Relaxed structures from a DFT study of atomic Cl adsorbed on bare TiC(100)

They can include metastable forms and reference structures, such as a clean host or a free molecule. Learned potentials proposed many of the starting structures, and made any amorphous part.

A slab (52 C, 1 Cl and 52 Ti atoms), relaxed in rev-vdW-DF2 with the first 52 atoms held:
105
Lattice="11.0101 0 0 0 11.0101 0 0 0 23.988" pbc="T T F"
C 0 0 4.997
Ti 2.117 0.424 4.997
C 4.235 0.847 4.997
Ti 6.352 1.27 4.997
C 8.469 1.694 4.997
Ti 10.587 2.117 4.997
C 1.694 2.541 4.997
Ti 3.811 2.965 4.997
C 5.928 3.387 4.997
Ti 8.046 3.811 4.997
C 10.163 4.235 4.997
Ti 1.27 4.658 4.997
C 3.387 5.082 4.997
Ti 5.505 5.505 4.997
C 7.622 5.928 4.997
Ti 9.74 6.352 4.997
C 0.847 6.776 4.997
Ti 2.965 7.199 4.997
C 5.082 7.622 4.997
Ti 7.199 8.046 4.997
C 9.316 8.469 4.997
Ti 0.424 8.893 4.997
C 2.541 9.316 4.997
Ti 4.658 9.74 4.997
C 6.776 10.163 4.997
Ti 8.893 10.587 4.997
Ti 0 0 7.156
C 2.117 0.424 7.156
Ti 4.235 0.847 7.156
C 6.352 1.27 7.156
Ti 8.469 1.694 7.156
C 10.587 2.117 7.156
Ti 1.694 2.541 7.156
C 3.811 2.965 7.156
Ti 5.928 3.387 7.156
C 8.046 3.811 7.156
Ti 10.163 4.235 7.156
C 1.27 4.658 7.156
Ti 3.387 5.082 7.156
C 5.505 5.505 7.156
Ti 7.622 5.928 7.156
C 9.74 6.352 7.156
Ti 0.847 6.776 7.156
C 2.965 7.199 7.156
Ti 5.082 7.622 7.156
C 7.199 8.046 7.156
Ti 9.316 8.469 7.156
C 0.424 8.893 7.156
Ti 2.541 9.316 7.156
C 4.658 9.74 7.156
Ti 6.776 10.163 7.156
C 8.893 10.587 7.156
C 11.008 -0.001 9.307
Ti 2.136 0.427 9.307
C 4.235 0.847 9.307
Ti 6.333 1.266 9.307
C 8.471 1.694 9.307
Ti 10.586 2.116 9.288
C 1.698 2.538 9.317
Ti 3.815 2.945 9.307
C 5.926 3.384 9.317
Ti 8.045 3.81 9.287
C 10.163 4.234 9.311
Ti 1.272 4.657 9.287
C 3.387 5.084 9.307
Ti 5.504 5.506 9.288
C 7.622 5.929 9.311
Ti 9.74 6.352 9.288
C 0.847 6.775 9.311
Ti 2.965 7.198 9.288
C 5.082 7.62 9.307
Ti 7.198 8.047 9.287
C 9.317 8.469 9.311
Ti 0.424 8.894 9.287
C 2.543 9.32 9.317
Ti 4.654 9.759 9.307
C 6.772 10.165 9.317
Ti 8.894 10.588 9.288
Ti 0.004 0.001 11.387
Ti 8.465 1.693 11.387
Ti 1.689 2.544 11.396
Ti 5.932 3.392 11.396
Ti 10.162 4.234 11.39
Ti 3.389 5.077 11.387
Ti 7.622 5.929 11.39
Ti 0.847 6.774 11.39
Ti 5.08 7.627 11.387
Ti 9.317 8.47 11.39
Ti 2.537 9.312 11.396
Ti 6.78 10.16 11.396
C 2.087 0.418 11.485
C 6.381 1.276 11.485
C 10.587 2.12 11.497
C 3.805 2.994 11.485
C 8.047 3.814 11.497
C 1.268 4.66 11.497
C 5.508 5.505 11.497
C 9.74 6.352 11.498
C 2.961 7.199 11.497
C 7.202 8.044 11.497
C 0.422 8.89 11.497
C 4.664 9.71 11.485
C 8.892 10.584 11.497
Ti 4.235 0.847 11.632
Cl 4.233 0.848 13.959

A slab (52 C, 1 Cl and 52 Ti atoms), relaxed in vdW-DF2 with the first 52 atoms held:
105
Lattice="11.2415 0 0 0 11.2415 0 0 0 24.492" pbc="T T F"
C 0 0 5.103
Ti 2.161 0.433 5.103
C 4.324 0.864 5.103
Ti 6.485 1.297 5.103
C 8.647 1.73 5.103
Ti 10.809 2.161 5.103
C 1.73 2.594 5.103
Ti 3.891 3.027 5.103
C 6.053 3.459 5.103
Ti 8.215 3.891 5.103
C 10.376 4.324 5.103
Ti 1.297 4.755 5.103
C 3.459 5.188 5.103
Ti 5.621 5.621 5.103
C 7.782 6.053 5.103
Ti 9.945 6.485 5.103
C 0.864 6.918 5.103
Ti 3.027 7.351 5.103
C 5.188 7.782 5.103
Ti 7.351 8.215 5.103
C 9.512 8.647 5.103
Ti 0.433 9.079 5.103
C 2.594 9.512 5.103
Ti 4.755 9.945 5.103
C 6.918 10.376 5.103
Ti 9.079 10.809 5.103
Ti 0 0 7.307
C 2.161 0.433 7.307
Ti 4.324 0.864 7.307
C 6.485 1.297 7.307
Ti 8.647 1.73 7.307
C 10.809 2.161 7.307
Ti 1.73 2.594 7.307
C 3.891 3.027 7.307
Ti 6.053 3.459 7.307
C 8.215 3.891 7.307
Ti 10.376 4.324 7.307
C 1.297 4.755 7.307
Ti 3.459 5.188 7.307
C 5.621 5.621 7.307
Ti 7.782 6.053 7.307
C 9.945 6.485 7.307
Ti 0.864 6.918 7.307
C 3.027 7.351 7.307
Ti 5.188 7.782 7.307
C 7.351 8.215 7.307
Ti 9.512 8.647 7.307
C 0.433 9.079 7.307
Ti 2.594 9.512 7.307
C 4.755 9.945 7.307
Ti 6.918 10.376 7.307
C 9.079 10.809 7.307
C 11.238 -0.001 9.506
Ti 2.189 0.438 9.506
C 4.324 0.865 9.49
Ti 6.459 1.291 9.506
C 8.651 1.73 9.506
Ti 10.808 2.159 9.481
C 1.736 2.59 9.517
Ti 3.897 3 9.506
C 6.049 3.453 9.517
Ti 8.214 3.889 9.48
C 10.376 4.323 9.509
Ti 1.299 4.755 9.48
C 3.458 5.192 9.506
Ti 5.618 5.622 9.482
C 7.782 6.053 9.509
Ti 9.944 6.485 9.481
C 0.865 6.917 9.509
Ti 3.029 7.349 9.482
C 5.189 7.779 9.506
Ti 7.348 8.216 9.48
C 9.512 8.648 9.509
Ti 0.433 9.082 9.48
C 2.598 9.518 9.517
Ti 4.75 9.971 9.506
C 6.912 10.38 9.517
Ti 9.081 10.811 9.481
Ti 0.007 0.002 11.62
Ti 8.64 1.727 11.62
Ti 1.723 2.599 11.629
Ti 6.057 3.466 11.629
Ti 10.375 4.323 11.621
Ti 3.461 5.181 11.62
Ti 7.782 6.054 11.621
Ti 0.866 6.916 11.621
Ti 5.186 7.79 11.62
Ti 9.513 8.648 11.621
Ti 2.59 9.505 11.629
Ti 6.925 10.372 11.629
C 2.133 0.427 11.719
C 6.514 1.302 11.719
C 10.81 2.165 11.725
C 3.886 3.056 11.719
C 8.216 3.894 11.725
C 1.294 4.758 11.725
C 5.624 5.62 11.725
C 9.944 6.485 11.726
C 3.023 7.351 11.725
C 7.353 8.213 11.724
C 0.431 9.076 11.724
C 4.761 9.915 11.719
C 9.079 10.805 11.725
Ti 4.324 0.865 11.929
Cl 4.322 0.865 14.287

A slab (52 C, 1 Cl and 52 Ti atoms), relaxed in RPBE with the first 52 atoms held:
105
Lattice="11.1137 0 0 0 11.1137 0 0 0 24.2136" pbc="T T F"
C 0 0 5.045
Ti 2.137 0.428 5.045
C 4.275 0.855 5.045
Ti 6.412 1.282 5.045
C 8.548 1.71 5.045
Ti 10.686 2.137 5.045
C 1.71 2.565 5.045
Ti 3.847 2.992 5.045
C 5.984 3.419 5.045
Ti 8.122 3.847 5.045
C 10.258 4.275 5.045
Ti 1.282 4.702 5.045
C 3.419 5.129 5.045
Ti 5.557 5.557 5.045
C 7.694 5.984 5.045
Ti 9.832 6.412 5.045
C 0.855 6.839 5.045
Ti 2.992 7.267 5.045
C 5.129 7.694 5.045
Ti 7.267 8.122 5.045
C 9.404 8.548 5.045
Ti 0.428 8.976 5.045
C 2.565 9.404 5.045
Ti 4.702 9.832 5.045
C 6.839 10.258 5.045
Ti 8.976 10.686 5.045
Ti 0 0 7.224
C 2.137 0.428 7.224
Ti 4.275 0.855 7.224
C 6.412 1.282 7.224
Ti 8.548 1.71 7.224
C 10.686 2.137 7.224
Ti 1.71 2.565 7.224
C 3.847 2.992 7.224
Ti 5.984 3.419 7.224
C 8.122 3.847 7.224
Ti 10.258 4.275 7.224
C 1.282 4.702 7.224
Ti 3.419 5.129 7.224
C 5.557 5.557 7.224
Ti 7.694 5.984 7.224
C 9.832 6.412 7.224
Ti 0.855 6.839 7.224
C 2.992 7.267 7.224
Ti 5.129 7.694 7.224
C 7.267 8.122 7.224
Ti 9.404 8.548 7.224
C 0.428 8.976 7.224
Ti 2.565 9.404 7.224
C 4.702 9.832 7.224
Ti 6.839 10.258 7.224
C 8.976 10.686 7.224
C 11.111 -0.001 9.395
Ti 2.159 0.432 9.395
C 4.274 0.855 9.394
Ti 6.39 1.278 9.395
C 8.551 1.71 9.395
Ti 10.685 2.136 9.373
C 1.714 2.562 9.405
Ti 3.852 2.971 9.395
C 5.981 3.415 9.405
Ti 8.121 3.845 9.372
C 10.258 4.274 9.399
Ti 1.284 4.701 9.372
C 3.419 5.132 9.395
Ti 5.555 5.558 9.374
C 7.694 5.985 9.398
Ti 9.831 6.412 9.374
C 0.855 6.839 9.398
Ti 2.994 7.266 9.374
C 5.13 7.691 9.395
Ti 7.265 8.122 9.372
C 9.405 8.549 9.398
Ti 0.428 8.978 9.372
C 2.567 9.408 9.405
Ti 4.697 9.853 9.395
C 6.835 10.261 9.405
Ti 8.977 10.688 9.373
Ti 0.005 0.001 11.489
Ti 8.543 1.708 11.489
Ti 1.703 2.57 11.499
Ti 5.989 3.426 11.499
Ti 10.258 4.274 11.492
Ti 3.421 5.124 11.489
Ti 7.694 5.985 11.492
Ti 0.855 6.838 11.492
Ti 5.128 7.699 11.489
Ti 9.405 8.549 11.492
Ti 2.56 9.398 11.499
Ti 6.846 10.254 11.499
C 2.106 0.421 11.598
C 6.442 1.288 11.599
C 10.687 2.14 11.608
C 3.841 3.023 11.598
C 8.123 3.85 11.609
C 1.279 4.703 11.609
C 5.56 5.556 11.608
C 9.831 6.412 11.609
C 2.989 7.267 11.608
C 7.27 8.12 11.608
C 0.426 8.973 11.608
C 4.708 9.8 11.599
C 8.976 10.683 11.608
Ti 4.274 0.855 11.764
Cl 4.273 0.856 14.123

A slab (52 C and 52 Ti atoms), relaxed in rev-vdW-DF2 with the first 52 atoms held:
104
Lattice="11.0101 0 0 0 11.0101 0 0 0 23.988" pbc="T T F"
C 0 0 4.997
Ti 2.117 0.424 4.997
C 4.235 0.847 4.997
Ti 6.352 1.27 4.997
C 8.469 1.694 4.997
Ti 10.587 2.117 4.997
C 1.694 2.541 4.997
Ti 3.811 2.965 4.997
C 5.928 3.387 4.997
Ti 8.046 3.811 4.997
C 10.163 4.235 4.997
Ti 1.27 4.658 4.997
C 3.387 5.082 4.997
Ti 5.505 5.505 4.997
C 7.622 5.928 4.997
Ti 9.74 6.352 4.997
C 0.847 6.776 4.997
Ti 2.965 7.199 4.997
C 5.082 7.622 4.997
Ti 7.199 8.046 4.997
C 9.316 8.469 4.997
Ti 0.424 8.893 4.997
C 2.541 9.316 4.997
Ti 4.658 9.74 4.997
C 6.776 10.163 4.997
Ti 8.893 10.587 4.997
Ti 0 0 7.156
C 2.117 0.424 7.156
Ti 4.235 0.847 7.156
C 6.352 1.27 7.156
Ti 8.469 1.694 7.156
C 10.587 2.117 7.156
Ti 1.694 2.541 7.156
C 3.811 2.965 7.156
Ti 5.928 3.387 7.156
C 8.046 3.811 7.156
Ti 10.163 4.235 7.156
C 1.27 4.658 7.156
Ti 3.387 5.082 7.156
C 5.505 5.505 7.156
Ti 7.622 5.928 7.156
C 9.74 6.352 7.156
Ti 0.847 6.776 7.156
C 2.965 7.199 7.156
Ti 5.082 7.622 7.156
C 7.199 8.046 7.156
Ti 9.316 8.469 7.156
C 0.424 8.893 7.156
Ti 2.541 9.316 7.156
C 4.658 9.74 7.156
Ti 6.776 10.163 7.156
C 8.893 10.587 7.156
C 0 0 9.312
Ti 2.117 0.423 9.286
C 4.234 0.847 9.312
Ti 6.352 1.27 9.286
C 8.469 1.694 9.312
Ti 10.586 2.117 9.286
C 1.694 2.541 9.312
Ti 3.811 2.964 9.286
C 5.928 3.388 9.312
Ti 8.046 3.811 9.286
C 10.163 4.234 9.312
Ti 1.27 4.658 9.286
C 3.388 5.082 9.312
Ti 5.505 5.505 9.286
C 7.622 5.928 9.312
Ti 9.74 6.352 9.286
C 0.847 6.775 9.312
Ti 2.964 7.199 9.286
C 5.082 7.622 9.312
Ti 7.199 8.046 9.286
C 9.316 8.469 9.312
Ti 0.423 8.893 9.286
C 2.541 9.316 9.312
Ti 4.658 9.74 9.286
C 6.775 10.163 9.312
Ti 8.893 10.586 9.286
Ti 0 0 11.389
Ti 4.234 0.847 11.389
Ti 8.469 1.694 11.389
Ti 1.694 2.541 11.389
Ti 5.928 3.388 11.389
Ti 10.163 4.234 11.389
Ti 3.388 5.081 11.389
Ti 7.622 5.928 11.389
Ti 0.847 6.775 11.389
Ti 5.081 7.622 11.389
Ti 9.316 8.469 11.389
Ti 2.541 9.316 11.389
Ti 6.775 10.163 11.389
C 2.117 0.423 11.503
C 6.352 1.27 11.503
C 10.587 2.117 11.503
C 3.811 2.964 11.503
C 8.046 3.811 11.503
C 1.27 4.658 11.503
C 5.505 5.505 11.503
C 9.74 6.352 11.503
C 2.964 7.199 11.503
C 7.199 8.046 11.503
C 0.424 8.893 11.503
C 4.658 9.739 11.503
C 8.893 10.586 11.503

A slab (52 C and 52 Ti atoms), relaxed in vdW-DF2 with the first 52 atoms held:
104
Lattice="11.2415 0 0 0 11.2415 0 0 0 24.492" pbc="T T F"
C 0 0 5.103
Ti 2.161 0.433 5.103
C 4.324 0.864 5.103
Ti 6.485 1.297 5.103
C 8.647 1.73 5.103
Ti 10.809 2.161 5.103
C 1.73 2.594 5.103
Ti 3.891 3.027 5.103
C 6.053 3.459 5.103
Ti 8.215 3.891 5.103
C 10.376 4.324 5.103
Ti 1.297 4.755 5.103
C 3.459 5.188 5.103
Ti 5.621 5.621 5.103
C 7.782 6.053 5.103
Ti 9.945 6.485 5.103
C 0.864 6.918 5.103
Ti 3.027 7.351 5.103
C 5.188 7.782 5.103
Ti 7.351 8.215 5.103
C 9.512 8.647 5.103
Ti 0.433 9.079 5.103
C 2.594 9.512 5.103
Ti 4.755 9.945 5.103
C 6.918 10.376 5.103
Ti 9.079 10.809 5.103
Ti 0 0 7.307
C 2.161 0.433 7.307
Ti 4.324 0.864 7.307
C 6.485 1.297 7.307
Ti 8.647 1.73 7.307
C 10.809 2.161 7.307
Ti 1.73 2.594 7.307
C 3.891 3.027 7.307
Ti 6.053 3.459 7.307
C 8.215 3.891 7.307
Ti 10.376 4.324 7.307
C 1.297 4.755 7.307
Ti 3.459 5.188 7.307
C 5.621 5.621 7.307
Ti 7.782 6.053 7.307
C 9.945 6.485 7.307
Ti 0.864 6.918 7.307
C 3.027 7.351 7.307
Ti 5.188 7.782 7.307
C 7.351 8.215 7.307
Ti 9.512 8.647 7.307
C 0.433 9.079 7.307
Ti 2.594 9.512 7.307
C 4.755 9.945 7.307
Ti 6.918 10.376 7.307
C 9.079 10.809 7.307
C 0 0 9.513
Ti 2.162 0.432 9.481
C 4.324 0.865 9.513
Ti 6.485 1.297 9.481
C 8.647 1.729 9.513
Ti 10.809 2.162 9.481
C 1.729 2.594 9.513
Ti 3.891 3.026 9.481
C 6.053 3.459 9.513
Ti 8.215 3.891 9.481
C 10.377 4.324 9.513
Ti 1.297 4.756 9.481
C 3.459 5.188 9.513
Ti 5.621 5.621 9.481
C 7.782 6.053 9.513
Ti 9.944 6.485 9.481
C 0.865 6.918 9.513
Ti 3.026 7.35 9.481
C 5.188 7.782 9.513
Ti 7.35 8.215 9.481
C 9.512 8.647 9.513
Ti 0.432 9.08 9.481
C 2.594 9.512 9.513
Ti 4.756 9.944 9.481
C 6.918 10.376 9.513
Ti 9.08 10.809 9.481
Ti 0 0 11.623
Ti 4.323 0.865 11.623
Ti 8.647 1.729 11.623
Ti 1.729 2.594 11.623
Ti 6.053 3.459 11.623
Ti 10.376 4.323 11.623
Ti 3.459 5.188 11.623
Ti 7.782 6.053 11.623
Ti 0.865 6.918 11.623
Ti 5.188 7.782 11.623
Ti 9.512 8.647 11.623
Ti 2.594 9.512 11.623
Ti 6.918 10.376 11.623
C 2.162 0.432 11.731
C 6.485 1.297 11.731
C 10.809 2.162 11.731
C 3.891 3.026 11.731
C 8.215 3.891 11.731
C 1.297 4.756 11.731
C 5.621 5.621 11.731
C 9.944 6.485 11.731
C 3.027 7.35 11.731
C 7.35 8.215 11.731
C 0.432 9.08 11.731
C 4.756 9.944 11.731
C 9.08 10.809 11.731

A slab (52 C and 52 Ti atoms), relaxed in RPBE with the first 52 atoms held:
104
Lattice="11.1137 0 0 0 11.1137 0 0 0 24.2136" pbc="T T F"
C 0 0 5.045
Ti 2.137 0.428 5.045
C 4.275 0.855 5.045
Ti 6.412 1.282 5.045
C 8.548 1.71 5.045
Ti 10.686 2.137 5.045
C 1.71 2.565 5.045
Ti 3.847 2.992 5.045
C 5.984 3.419 5.045
Ti 8.122 3.847 5.045
C 10.258 4.275 5.045
Ti 1.282 4.702 5.045
C 3.419 5.129 5.045
Ti 5.557 5.557 5.045
C 7.694 5.984 5.045
Ti 9.832 6.412 5.045
C 0.855 6.839 5.045
Ti 2.992 7.267 5.045
C 5.129 7.694 5.045
Ti 7.267 8.122 5.045
C 9.404 8.548 5.045
Ti 0.428 8.976 5.045
C 2.565 9.404 5.045
Ti 4.702 9.832 5.045
C 6.839 10.258 5.045
Ti 8.976 10.686 5.045
Ti 0 0 7.224
C 2.137 0.428 7.224
Ti 4.275 0.855 7.224
C 6.412 1.282 7.224
Ti 8.548 1.71 7.224
C 10.686 2.137 7.224
Ti 1.71 2.565 7.224
C 3.847 2.992 7.224
Ti 5.984 3.419 7.224
C 8.122 3.847 7.224
Ti 10.258 4.275 7.224
C 1.282 4.702 7.224
Ti 3.419 5.129 7.224
C 5.557 5.557 7.224
Ti 7.694 5.984 7.224
C 9.832 6.412 7.224
Ti 0.855 6.839 7.224
C 2.992 7.267 7.224
Ti 5.129 7.694 7.224
C 7.267 8.122 7.224
Ti 9.404 8.548 7.224
C 0.428 8.976 7.224
Ti 2.565 9.404 7.224
C 4.702 9.832 7.224
Ti 6.839 10.258 7.224
C 8.976 10.686 7.224
C 0 0 9.401
Ti 2.137 0.427 9.374
C 4.274 0.855 9.401
Ti 6.412 1.282 9.374
C 8.549 1.71 9.401
Ti 10.686 2.137 9.374
C 1.71 2.564 9.401
Ti 3.847 2.992 9.374
C 5.984 3.419 9.401
Ti 8.121 3.847 9.374
C 10.259 4.274 9.401
Ti 1.282 4.702 9.374
C 3.419 5.129 9.401
Ti 5.557 5.557 9.374
C 7.694 5.984 9.401
Ti 9.831 6.412 9.374
C 0.855 6.839 9.401
Ti 2.992 7.267 9.374
C 5.129 7.694 9.401
Ti 7.267 8.121 9.374
C 9.404 8.549 9.401
Ti 0.427 8.976 9.374
C 2.565 9.404 9.401
Ti 4.702 9.831 9.374
C 6.839 10.258 9.401
Ti 8.976 10.686 9.374
Ti 0 0 11.494
Ti 4.274 0.855 11.494
Ti 8.549 1.71 11.494
Ti 1.71 2.564 11.494
Ti 5.984 3.419 11.494
Ti 10.258 4.274 11.494
Ti 3.419 5.129 11.494
Ti 7.694 5.984 11.494
Ti 0.855 6.839 11.494
Ti 5.129 7.694 11.493
Ti 9.404 8.549 11.494
Ti 2.564 9.404 11.494
Ti 6.839 10.258 11.493
C 2.137 0.427 11.617
C 6.412 1.282 11.617
C 10.686 2.137 11.617
C 3.847 2.992 11.617
C 8.121 3.847 11.616
C 1.282 4.702 11.616
C 5.557 5.557 11.616
C 9.831 6.412 11.616
C 2.992 7.266 11.616
C 7.266 8.121 11.616
C 0.427 8.976 11.617
C 4.702 9.831 11.616
C 8.976 10.686 11.617
